Crystal record: BaLaAu4 (P6/mmm)

The starting structure is a guess, made by putting other elements into another crystal's structure, and relaxing or resizing it with learned potentials.

The geometry is from r2SCAN (our DFT code, 500 eV cutoff) under symmetry constraints. Single-point runs followed with the hybrid HISS (our DFT code). Values from PBEsol (our DFT code) and the machine-learned potential MACE-MPA-0 follow a separate relaxation.

Computing times, on virtual CPUs of a shared AMD EPYC server
Method | k-points | One run
r2SCAN (our DFT code) | 9×9×5 | 32 s on 1 CPU
r2SCAN (VASP) | 9×9×5 | not given
PBEsol (our DFT code) | 9×9×5 | 24 s on 1 CPU
r2SCAN+SOC (our DFT code) | 9×9×5 | 67 s on 1 CPU
HSE06 (our DFT code) | 9×9×5 | 43 s on 8 CPUs
HISS (our DFT code) | 9×9×5 | 54 s on 8 CPUs
MACE-MPA-0 | n/a | under 1 s on 1 CPU
One run is the wall time to compute the 6-atom cell from scratch, at fixed geometry with those k-points, plus any analysis of its bands, orbitals and charges, which differs between methods.

HISS tends to make a metal's bands too wide and its moments too large, so a GGA is often nearer to measurement. HISS is a doubly range-separated hybrid on PBE, with exact exchange only at middle range. The density of states is a broadened average over interpolated bands, and can be 20% or more from the value at the Fermi level itself.

Property | r2SCAN | PBEsol | MACE-MPA-0 | HISS
Formation energy (eV/atom) | −0.857 | −0.738 | −0.792 | n/a
Volume per atom (Å³) | 26.53 | 25.48 | 27.32 | n/a
Bulk modulus (GPa) | n/a | 64 | 49 | n/a
Density of states at E_F (states/eV per atom) | 0.58 | 0.57 | n/a | 0.51
Shear modulus (GPa) | n/a | 15 | 13 | n/a
Debye temperature from elasticity (K) | n/a | 132 | 122 | n/a
Highest phonon at Γ (cm⁻¹) | n/a | 125 | 109 | n/a

It has no band gap in r2SCAN. It has none in HSE06 or HISS either.

At 0 K, PBEsol finds no imaginary vibration at the zone centre.

{"space_group": "P6/mmm (No. 191)", "abc_angstrom": [4.8, 4.8, 7.977], "angles": [90, 90, 120], "sites": [["Ba", "1a", 0, 0, 0], ["La", "1b", 0, 0, 0.5], ["Au", "4h", 0.3333, 0.6667, 0.2862]]}